Relaxed surfaces of BrK2Zn2As2 (I4/mmm)

Miller indices refer to the conventional cell with roughly a = 3.9 Å, c = 22.6 Å. A slab's termination, or an adsorbate's site, needn't be the most stable one. Unless it was free, the lattice is the bulk crystal's, which may come from another functional.

A (001) slab (4 As, 2 Br, 4 K and 4 Zn atoms), relaxed in r2SCAN:
14
Lattice="5.5703 0 0 0 5.5703 0 0 0 27.0414" pbc="T T F"
Br 0 0 8.125
K 2.785 0 9.765
K 0 2.785 9.751
As 0 0 11.939
As 2.785 2.785 11.906
Zn 1.388 1.393 13.521
Zn 4.182 1.393 13.521
Zn 1.388 4.178 13.521
Zn 4.182 4.178 13.521
As 2.785 0 15.136
As 0 2.785 15.103
K 0 0 17.29
K 2.785 2.785 17.276
Br 0 2.785 18.917

A (001) slab (2 As, 1 Br, 2 K and 2 Zn atoms), relaxed in r2SCAN with the first 2 atoms held:
7
Lattice="3.9388 0 0 0 3.9388 0 0 0 24.8837" pbc="T T F"
As 1.969 1.969 10.97
K 0 0 13.127
As 0 0 7.732
Zn 1.969 0 9.356
Zn 0 1.969 9.356
Br 1.969 1.969 15.512
K 0 0 17.132

A (103) slab (8 As, 4 Br, 8 K and 8 Zn atoms), relaxed in r2SCAN with the first 12 atoms held:
28
Lattice="3.9388 0 0 -1.9694 12.9124 0 0 0 29.2775" pbc="T T F"
Zn 1.969 3.302 12.012
K 0 11.977 12.046
Br 1.969 9.308 12.888
K 0 6.639 13.729
Zn 0 2.401 13.763
As 1.969 3.819 14.493
As 0 0.082 14.785
Zn 1.969 1.5 15.514
K 0 10.175 15.549
Br 1.969 7.506 16.39
K 0 4.837 17.231
Zn 0 0.599 17.265
K 1.969 0.355 8.475
As 0 2.919 8.482
Zn 1.969 4.23 8.942
Br 1.969 10.932 9.335
K 0 8.502 10.271
Zn 0 4.556 10.671
As 1.969 5.851 10.893
As 0 2.003 10.968
As 1.969 1.898 18.31
As 1.969 10.962 18.384
Zn 0 12.258 18.606
K 0 8.311 19.007
Br 1.969 5.881 19.943
Zn 1.969 12.584 20.335
As 1.969 0.982 20.795
K 0 3.546 20.803

A (105) slab (8 As, 4 Br, 8 K and 8 Zn atoms), relaxed in r2SCAN:
28
Lattice="3.9388 0 0 -1.9694 15.1257 0 0 0 26.0244" pbc="T T F"
Zn 1.969 13.068 8.11
As 1.969 10.562 8.307
K 0 7.652 8.418
Br 1.969 4.904 8.458
K 0 2.172 8.729
As 0 14.309 8.674
Zn 0 11.819 9.357
Zn 1.969 10.523 10.819
K 0 5.06 11.251
As 1.969 7.979 11.261
Br 1.969 2.282 11.486
K 1.969 14.609 11.676
As 0 11.663 11.927
Zn 0 9.181 12.232
Zn 1.969 7.989 13.792
As 1.969 5.508 14.097
K 0 2.562 14.349
Br 0 14.888 14.538
As 0 9.192 14.763
K 1.969 12.111 14.773
Zn 0 6.647 15.205
Zn 1.969 5.352 16.667
K 1.969 14.999 17.295
As 1.969 2.861 17.35
K 1.969 9.518 17.607
Br 0 12.266 17.566
As 0 6.609 17.717
Zn 0 4.103 17.914

A (107) slab (20 As, 10 Br, 20 K and 20 Zn atoms), relaxed in r2SCAN:
70
Lattice="7.8777 0 0 -1.9694 17.9408 0 0 0 28.1634" pbc="T T F"
Br 0.001 0.614 7.734
K 1.887 3.144 8.282
K 5.99 3.147 8.286
As 0.003 5.802 8.53
As 3.935 5.776 8.503
Zn 3.938 8.229 8.761
Zn 0 8.251 8.788
As 1.979 9.359 9.566
As 5.898 9.357 9.571
Zn 1.975 6.798 9.833
Zn 5.902 6.794 9.821
K 0.008 12.194 10.058
K 3.928 12.2 10.055
Br 1.964 14.912 10.209
Br 5.91 14.796 10.298
K -0.111 17.492 10.312
K 4.043 17.482 10.297
Zn 3.938 5.161 10.946
As 3.938 2.542 11.001
Zn 0.001 5.181 10.986
As 0 2.559 11.084
Zn 1.975 3.629 12.212
Zn 5.902 3.631 12.204
As 1.989 6.111 12.301
As 5.889 6.115 12.292
K 0 9.088 12.55
K 3.939 9.093 12.553
Br 1.966 11.902 12.805
Br 5.911 11.852 12.848
K 3.936 14.648 12.994
K 0.004 14.662 13.007
As 2.003 17.561 13.433
As 5.877 17.607 13.426
Zn -0.006 2.212 13.55
Zn 3.945 2.153 13.477
Zn 1.975 0.596 14.614
Zn 5.903 0.655 14.687
As 2.001 3.141 14.737
As 5.875 3.188 14.73
K -0.004 6.087 15.157
K 3.942 6.1 15.17
Br 1.967 8.896 15.316
Br 5.911 8.846 15.359
K 0 11.661 15.614
K 3.939 11.655 15.611
As 1.989 14.633 15.872
As 5.889 14.638 15.863
Zn 1.976 17.118 15.959
Zn 5.902 17.119 15.952
As 1.969 0.249 17.079
As 5.909 0.265 17.162
Zn -0.001 15.568 17.178
Zn 3.94 15.588 17.218
K 0.111 3.257 17.851
K 3.834 3.267 17.867
Br 1.967 5.952 17.866
Br 5.913 5.837 17.954
K 3.949 8.548 18.108
K -0.008 8.554 18.105
Zn 1.975 13.955 18.342
Zn 5.903 13.951 18.331
As 1.98 11.392 18.592
As 5.899 11.389 18.597
Zn 0 12.498 19.376
Zn 3.939 12.52 19.402
As -0.003 14.947 19.633
As 3.942 14.972 19.66
K -1.887 17.605 19.881
K 1.887 17.602 19.878
Br 1.968 2.194 20.43
